Relaxed crystal structures

SrGaO3 (Pm-3m), relaxed in r2SCAN:
{"group": "Pm-3m", "cell": {"a": 3.904}, "sites": [["Sr", "1a", 0, 0, 0], ["Ga", "1b", 0.5, 0.5, 0.5], ["O", "3c", 0, 0.5, 0.5]]}

RaInO3 (Pm-3m), relaxed in r2SCAN:
{"group": "Pm-3m", "cell": {"a": 4.277}, "sites": [["Ra", "1a", 0, 0, 0], ["In", "1b", 0.5, 0.5, 0.5], ["O", "3c", 0, 0.5, 0.5]]}

BaBO3 (Pnma), relaxed in r2SCAN:
{"group": "Pnma", "cell": {"a": 7.288, "b": 6.009, "c": 7.241}, "sites": [["Ba", "4c", 0.8158, 0.25, 0.3637], ["B", "4c", 0.9245, 0.25, 0.7883], ["O", "4c", 0.9494, 0.25, 0.9774], ["O", "8d", 0.9112, 0.4498, 0.7027]]}

Ba2In2O4(O2) (Amm2), relaxed in r2SCAN:
{"group": "Amm2", "cell": {"a": 8.62, "b": 5.958, "c": 6.037}, "sites": [["Ba", "4c", 0.2153, 0, 0], ["In", "2a", 0, 0, 0.4942], ["In", "2b", 0.5, 0, 0.5183], ["O", "4c", 0.2695, 0, 0.4697], ["O", "4d", 0, 0.2457, 0.7479], ["O", "4e", 0.5, 0.1293, 0.8662]]}

BaGaO3 (Cmcm), relaxed in r2SCAN:
{"group": "Cmcm", "cell": {"a": 5.755, "b": 9.786, "c": 9.783}, "sites": [["Ba", "4a", 0, 0, 0], ["Ba", "4c", 0, 0.3317, 0.25], ["Ga", "8f", 0, 0.3344, 0.5955], ["O", "4b", 0, 0.5, 0], ["O", "4c", 0, 0.7976, 0.25], ["O", "8d", 0.25, 0.25, 0], ["O", "8g", 0.2296, 0.5988, 0.25]]}

BaGaO3 (P63/mmc), no spin, relaxed in r2SCAN:
{"group": "P6_3/mmc", "cell": {"a": 5.666, "c": 9.658}, "sites": [["Ba", "2a", 0, 0, 0], ["Ba", "2c", "1/3", "2/3", 0.25], ["Ga", "4f", "1/3", "2/3", 0.6067], ["O", "6g", 0.5, 0, 0], ["O", "6h", 0.8172, 0.6344, 0.25]]}

TlRaO3 (Pm-3m), relaxed in r2SCAN:
{"group": "Pm-3m", "cell": {"a": 4.336}, "sites": [["Ra", "1a", 0, 0, 0], ["Tl", "1b", 0.5, 0.5, 0.5], ["O", "3c", 0, 0.5, 0.5]]}

TlRaO3 (I4/mcm), relaxed in r2SCAN:
{"group": "I4/mcm", "cell": {"a": 6.148, "c": 8.661}, "sites": [["Ra", "4a", 0, 0, 0.25], ["Tl", "4d", 0, 0.5, 0], ["O", "4b", 0, 0.5, 0.25], ["O", "8h", 0.2411, 0.7411, 0]]}

BeBO3 (P21/c), relaxed in r2SCAN:
{"group": "P2_1/c", "cell": {"a": 6.859, "b": 4.319, "c": 7.794, "beta": 114.55}, "sites": [["Be", "4e", 0.0051, 0.0993, 0.8683], ["B", "4e", 0.2418, 0.6196, 0.9707], ["O", "4e", 0.1607, 0.863, 0.0309], ["O", "4e", 0.1091, 0.4187, 0.8357], ["O", "4e", 0.4617, 0.6213, 0.0416]]}
